Relaxed structures from a DFT study of Cr at the coincidence interface of Cu(111) with O-terminated α-Al2O3(0001)

They can include metastable forms and reference structures, such as a clean host or a free molecule. Learned potentials proposed many of the starting structures, and made any amorphous part.

A slab (Al32CrCu89O60, net moment 4.1 μB), relaxed in r2SCAN with the first 33 atoms held:
182
Lattice="8.8491 2.1896 0 -6.3208 6.5688 0 0 0 36.83" pbc="T T F"
Al 1.896 1.819 15.084
Al 6.302 2.927 15.069
Al -1.266 5.081 15.069
Al 3.181 6.208 15.069
Al -0.605 2.545 15.293
Al 3.775 3.622 15.293
Al -3.803 5.859 15.293
Al 0.632 6.928 15.314
O 2.903 0.744 16.211
O 0.462 1.484 16.211
O 2.323 3.228 16.211
O 4.885 2.6 16.274
O -0.275 4.017 16.274
O 6.787 4.305 16.273
O -2.702 4.812 16.273
O 4.131 5.099 16.273
O 3.607 7.599 16.274
O 7.2 1.836 16.356
O 1.787 5.976 16.356
O -0.77 6.404 16.356
Cu 5.689 5.469 17.374
Cu 0.541 5.309 17.663
Cu 2.08 7.659 17.663
Cu -0.724 7.817 17.663
Cu 7.022 3.241 17.867
Cu 3.093 5.428 17.867
Cu -1.898 5.547 17.867
Cu 0.682 1.07 17.967
Cu 3.152 1.141 17.967
Cu -0.692 3.242 17.968
Cu 1.855 3.245 17.967
Cu 4.423 3.349 17.968
Cu -4.363 5.435 17.968
O -3.735 4.315 6.509
O 4.147 5.717 7.129
O -0.131 6.001 7.248
O -0.786 3.372 7.271
O 0.675 1.38 7.35
O 3.118 3.188 7.37
O 1.283 5.568 7.412
O -4.47 6.932 7.357
O 0.824 8.277 7.447
O -1.952 2.455 7.48
O 4.545 2.61 7.471
O -2.952 5.08 7.491
Al 6.328 3.037 8.137
Al -1.273 4.922 8.248
Al 2.825 6.116 8.237
Al 2.046 1.939 8.292
Al 0.49 7.043 8.685
Al -0.565 2.432 8.816
Al -3.875 5.89 8.849
Al 3.879 3.592 8.959
O 0.989 2.909 9.517
O -2.223 6.16 9.513
O 2.163 7.232 9.508
O 5.417 4.006 9.584
O 2.778 4.837 9.555
O 4.5 6.568 9.645
O 5.853 1.597 9.669
O 3.261 2.117 9.692
O 7.696 3.217 9.65
O -1.608 3.738 9.664
O 0.093 5.465 9.653
O 1.495 0.49 9.773
Al -3.138 3.328 10.532
Al 1.253 4.403 10.528
Al -1.889 7.625 10.579
Al 2.51 8.734 10.557
Al 6.322 2.91 10.944
Al -1.233 5.104 10.944
Al 3.187 6.213 10.945
Al 1.891 1.798 11.014
O -2.186 2.271 11.833
O 4.815 2.453 11.842
O 2.251 3.376 11.803
O -0.086 4.032 11.836
O -2.764 4.653 11.818
O 4.327 5.121 11.806
O 1.669 5.742 11.808
O 1.155 8.399 11.837
O 0.366 1.36 11.85
O -0.918 6.633 11.856
O -3.247 7.305 11.861
O 3.487 7.732 11.851
Al -0.64 2.555 12.737
Al 3.795 3.646 12.732
Al -3.796 5.828 12.739
Al 0.637 6.923 12.738
Al 8.843 2.192 13.208
Al 1.269 4.367 13.194
Al 5.692 5.463 13.182
Al -1.899 7.655 13.216
O 3.371 2.294 14.022
O 0.75 2.865 14.023
O -1.605 3.583 14.046
O -4.197 4.47 14.042
O 2.824 4.699 14.036
O -4.758 6.869 14.025
O -1.065 1.185 14.052
O 5.17 3.974 14.05
O 0.236 5.565 14.07
O -2.396 6.143 14.057
O 2.011 7.26 14.078
O -0.345 7.956 14.079
Cu 0.632 6.927 19.709
Cu -1.931 2.524 19.893
Cu 5.696 2.53 19.898
Cu 8.219 2.515 19.904
Cu -3.122 4.722 19.896
Cu -0.62 4.752 19.902
Cu 1.866 4.753 19.907
Cu 4.419 4.78 19.894
Cu -1.867 6.946 19.905
Cu 3.14 6.93 19.9
Cu 0.618 2.539 19.977
Cu 3.159 2.567 19.977
Cu -4.408 6.922 19.977
Cu 6.942 1.795 21.94
Cu -0.615 6.193 21.947
Cu 1.881 6.209 21.946
Cu -0.649 1.798 21.983
Cu 1.896 1.816 22.017
Cu 4.427 1.812 21.987
Cu -1.889 3.989 21.961
Cu 0.632 4.007 21.994
Cu 3.153 4.027 21.989
Cu 5.672 4.001 21.954
Cu -5.695 6.192 21.985
Cu -3.139 6.186 21.985
Cu 4.426 6.205 21.958
Cu 0.624 1.085 24.043
Cu 3.163 1.073 24.044
Cu -0.634 3.266 24.043
Cu 4.419 3.271 24.036
Cu 6.936 3.267 24.021
Cu -1.892 5.446 24.031
Cu -4.433 5.462 24.03
Cu 0.629 5.463 24.047
Cu 3.147 5.476 24.035
Cu 5.676 5.457 24.022
Cu -0.637 7.638 24.035
Cu 1.878 7.656 24.033
Cu 1.9 3.277 24.058
Cu -1.914 2.549 26.085
Cu 0.643 2.549 26.111
Cu 3.175 2.515 26.1
Cu 5.693 2.525 26.09
Cu 8.214 2.566 26.086
Cu -3.198 4.718 26.082
Cu -0.643 4.723 26.117
Cu 1.888 4.725 26.124
Cu 4.396 4.72 26.09
Cu -4.431 6.916 26.087
Cu -1.902 6.886 26.103
Cu 0.627 6.916 26.115
Cu 3.131 6.932 26.101
Cu 7.044 1.84 28.148
Cu -0.651 1.908 28.143
Cu 5.66 3.983 28.117
Cu -1.995 4.052 28.146
Cu 4.499 1.735 28.153
Cu 1.926 1.779 28.156
Cu 3.121 3.887 28.165
Cu 0.577 4.015 28.203
Cu 1.892 6.146 28.197
Cu 4.322 6.138 28.151
Cu -5.699 6.242 28.153
Cu -3.213 6.151 28.156
Cu -0.602 6.2 28.194
Cu 1.238 2.816 30.231
Cu -1.146 3.399 30.243
Cu -3.524 4.437 30.246
Cu -1.957 6.371 30.221
Cu -4.41 6.939 30.213
Cu 2.707 7.283 30.222
Cu -0.671 0.861 30.259
Cu 6.086 1.544 30.266
Cu 3.67 2.384 30.269
Cu 3.374 4.929 30.259
Cr 0.648 5.486 30.42
Cu 5.737 4.035 30.464

A slab (Al32Cu90O60), relaxed in r2SCAN with the first 33 atoms held:
182
Lattice="8.8491 2.1896 0 -6.3208 6.5688 0 0 0 36.83" pbc="T T F"
Al 1.896 1.819 15.084
Al 6.302 2.927 15.069
Al -1.266 5.081 15.069
Al 3.181 6.208 15.069
Al -0.605 2.545 15.293
Al 3.775 3.622 15.293
Al -3.803 5.859 15.293
Al 0.632 6.928 15.314
O 2.903 0.744 16.211
O 0.462 1.484 16.211
O 2.323 3.228 16.211
O 4.885 2.6 16.274
O -0.275 4.017 16.274
O 6.787 4.305 16.273
O -2.702 4.812 16.273
O 4.131 5.099 16.273
O 3.607 7.599 16.274
O 7.2 1.836 16.356
O 1.787 5.976 16.356
O -0.77 6.404 16.356
Cu 5.689 5.469 17.374
Cu 0.541 5.309 17.663
Cu 2.08 7.659 17.663
Cu -0.724 7.817 17.663
Cu 7.022 3.241 17.867
Cu 3.093 5.428 17.867
Cu -1.898 5.547 17.867
Cu 0.682 1.07 17.967
Cu 3.152 1.141 17.967
Cu -0.692 3.242 17.968
Cu 1.855 3.245 17.967
Cu 4.423 3.349 17.968
Cu -4.363 5.435 17.968
O -3.717 4.336 6.497
O 4.138 5.766 7.089
O -0.11 5.978 7.245
O 0.678 1.385 7.348
O -0.79 3.369 7.272
O 3.118 3.212 7.376
O 1.301 5.551 7.429
O -4.462 6.943 7.357
O 0.825 8.274 7.448
O -1.961 2.461 7.488
O 4.543 2.614 7.468
O -2.943 5.091 7.489
Al 6.335 3.03 8.121
Al 2.842 6.123 8.249
Al 2.048 1.955 8.283
Al -1.261 4.922 8.252
Al 0.495 7.05 8.674
Al -0.567 2.429 8.819
Al -3.872 5.899 8.849
Al 3.883 3.585 8.969
O 0.989 2.91 9.516
O -2.222 6.159 9.516
O 2.163 7.228 9.52
O 5.421 4.006 9.583
O 2.784 4.835 9.562
O 4.498 6.565 9.63
O 5.855 1.593 9.674
O 3.26 2.111 9.69
O 7.699 3.22 9.66
O -1.606 3.739 9.665
O 0.093 5.467 9.655
O 1.492 0.487 9.776
Al -3.138 3.328 10.529
Al 1.253 4.404 10.527
Al -1.887 7.624 10.58
Al 2.509 8.733 10.559
Al 6.323 2.909 10.941
Al -1.232 5.105 10.945
Al 3.184 6.213 10.945
Al 1.89 1.796 11.012
O -2.187 2.271 11.835
O 4.815 2.453 11.842
O 2.251 3.375 11.803
O -0.086 4.031 11.837
O -2.766 4.653 11.816
O 4.327 5.122 11.805
O 1.668 5.74 11.813
O 1.156 8.4 11.842
O 0.368 1.359 11.855
O -0.919 6.632 11.86
O -3.247 7.306 11.862
O 3.488 7.73 11.853
Al -0.641 2.554 12.737
Al 3.795 3.647 12.731
Al -3.796 5.828 12.739
Al 0.637 6.923 12.738
Al 8.843 2.192 13.208
Al 1.269 4.367 13.193
Al 5.692 5.463 13.181
Al -1.899 7.656 13.216
O 3.371 2.294 14.024
O 0.75 2.866 14.025
O -1.606 3.583 14.047
O -4.197 4.47 14.043
O 2.824 4.699 14.037
O -4.758 6.869 14.027
O -1.065 1.185 14.055
O 5.17 3.974 14.051
O 0.236 5.565 14.072
O -2.396 6.144 14.058
O 2.011 7.26 14.08
O -0.345 7.955 14.081
Cu 0.633 6.926 19.706
Cu -1.93 2.523 19.892
Cu 5.696 2.53 19.897
Cu 8.221 2.515 19.903
Cu -3.122 4.722 19.895
Cu -0.619 4.751 19.9
Cu 1.867 4.752 19.907
Cu 4.419 4.78 19.894
Cu -1.867 6.946 19.905
Cu 3.141 6.93 19.9
Cu 0.62 2.538 19.978
Cu 3.159 2.567 19.978
Cu -4.407 6.922 19.978
Cu 6.945 1.792 21.934
Cu -0.613 6.19 21.942
Cu 1.882 6.207 21.945
Cu -0.646 1.795 21.982
Cu 1.899 1.815 22.021
Cu 4.428 1.812 21.986
Cu -1.888 3.987 21.958
Cu 0.633 4.003 21.995
Cu 3.153 4.027 21.991
Cu 5.673 4 21.953
Cu -5.691 6.192 21.987
Cu -3.137 6.186 21.986
Cu 4.427 6.206 21.959
Cu 0.632 1.085 24.049
Cu -0.636 3.26 24.041
Cu 4.417 3.274 24.036
Cu 6.939 3.262 24.015
Cu -1.889 5.444 24.028
Cu -4.427 5.467 24.037
Cu 0.63 5.455 24.041
Cu 3.146 5.48 24.036
Cu 5.675 5.46 24.02
Cu -0.632 7.635 24.022
Cu 1.885 7.656 24.029
Cu 3.169 1.077 24.052
Cu 1.901 3.277 24.065
Cu -1.933 2.535 26.076
Cu 0.633 2.549 26.117
Cu 3.173 2.526 26.119
Cu 5.686 2.513 26.071
Cu 8.223 2.563 26.081
Cu -3.183 4.724 26.09
Cu -0.647 4.705 26.113
Cu 1.891 4.73 26.128
Cu 4.39 4.732 26.089
Cu -4.412 6.927 26.107
Cu -1.887 6.883 26.093
Cu 0.639 6.904 26.094
Cu 3.15 6.945 26.106
Cu 7.029 1.822 28.099
Cu -0.718 1.903 28.13
Cu 5.595 3.921 28.099
Cu 4.473 1.696 28.15
Cu 1.877 1.825 28.176
Cu 3.129 3.92 28.188
Cu -1.997 3.989 28.165
Cu 0.608 4.029 28.193
Cu -3.156 6.165 28.178
Cu -0.569 6.161 28.162
Cu 1.956 6.201 28.181
Cu 4.378 6.173 28.161
Cu -5.666 6.285 28.171
Cu 2.142 0.544 30.222
Cu 1.649 3.18 30.228
Cu -0.821 3.796 30.231
Cu -3.379 4.657 30.217
Cu 3.483 5.116 30.232
Cu 0.815 5.702 30.231
Cu -1.704 6.599 30.221
Cu -0.276 1.186 30.306
Cu 4.124 2.68 30.255
Cu 6.154 4.347 30.322
Cu 2.697 7.464 30.255
Cu 6.489 1.73 30.364
